Relaxed crystal structures

Cs2SnGeBr6 (R3m), relaxed in r2SCAN+rVV10:
{"group": "R3m", "cell": {"a": 7.983, "c": 19.657}, "sites": [["Cs", "3a", 0, 0, 0.255], ["Cs", "3a", 0, 0, 0.7552], ["Sn", "3a", 0, 0, 0.0091], ["Ge", "3a", 0, 0, 0.511], ["Br", "9b", 0.1668, 0.8332, 0.0876], ["Br", "9b", 0.8255, 0.1745, 0.9172]]}

Cs2SnGeBr6 (Cm), relaxed in r2SCAN+rVV10:
{"group": "Cm", "cell": {"a": 8.11, "b": 8.024, "c": 11.314, "beta": 89.46}, "sites": [["Cs", "2a", 0.508, 0, 0.26], ["Cs", "2a", 0.5092, 0, 0.7541], ["Sn", "2a", 0.0096, 0, 0.011], ["Ge", "2a", 0.0337, 0, 0.5128], ["Br", "2a", 0.0012, 0, 0.2571], ["Br", "2a", 0.0091, 0, 0.7447], ["Br", "4b", 0.2582, 0.2495, 0.006], ["Br", "4b", 0.2433, 0.2356, 0.5062]]}

Cs2SnGeBr6 (Pm), relaxed in r2SCAN+rVV10:
{"group": "Pm", "cell": {"a": 8.012, "b": 7.976, "c": 5.703, "beta": 89.47}, "sites": [["Cs", "1a", 0.508, 0, 0.512], ["Cs", "1b", 0.0135, 0.5, 0.5116], ["Sn", "1a", 0.0176, 0, 0.015], ["Ge", "1b", 0.5219, 0.5, 0.0382], ["Br", "1a", 0.0092, 0, 0.5116], ["Br", "1b", 0.5088, 0.5, 0.4833], ["Br", "2c", 0.2592, 0.2508, 0.0068], ["Br", "2c", 0.7476, 0.2612, 0.0125]]}

Cs2Sn2IBr5 (Pmc21), relaxed in r2SCAN+rVV10:
{"group": "Pmc2_1", "cell": {"a": 12.024, "b": 8.017, "c": 8.135}, "sites": [["Cs", "2a", 0, 0.7239, 0.048], ["Cs", "2b", 0.5, 0.7644, 0.9637], ["Sn", "4c", 0.259, 0.252, 0.005], ["I", "2a", 0, 0.7875, 0.5264], ["Br", "2b", 0.5, 0.709, 0.5071], ["Br", "4c", 0.2367, 0.4525, 0.3186], ["Br", "4c", 0.2758, 0.0609, 0.7132]]}

Cs2SnGeBr6 (R3m), relaxed in r2SCAN+rVV10:
{"group": "R3m", "cell": {"a": 7.976, "c": 39.468}, "sites": [["Cs", "3a", 0, 0, 0.1268], ["Cs", "3a", 0, 0, 0.376], ["Cs", "3a", 0, 0, 0.6218], ["Cs", "3a", 0, 0, 0.873], ["Sn", "3a", 0, 0, -0.0016], ["Sn", "3a", 0, 0, 0.753], ["Ge", "3a", 0, 0, 0.5045], ["Ge", "3a", 0, 0, 0.2503], ["Br", "9b", 0.8359, 0.1641, 0.0386], ["Br", "9b", 0.4983, 0.5017, 0.125], ["Br", "9b", 0.172, 0.828, 0.2063], ["Br", "9b", 0.8425, 0.1575, 0.2866]]}
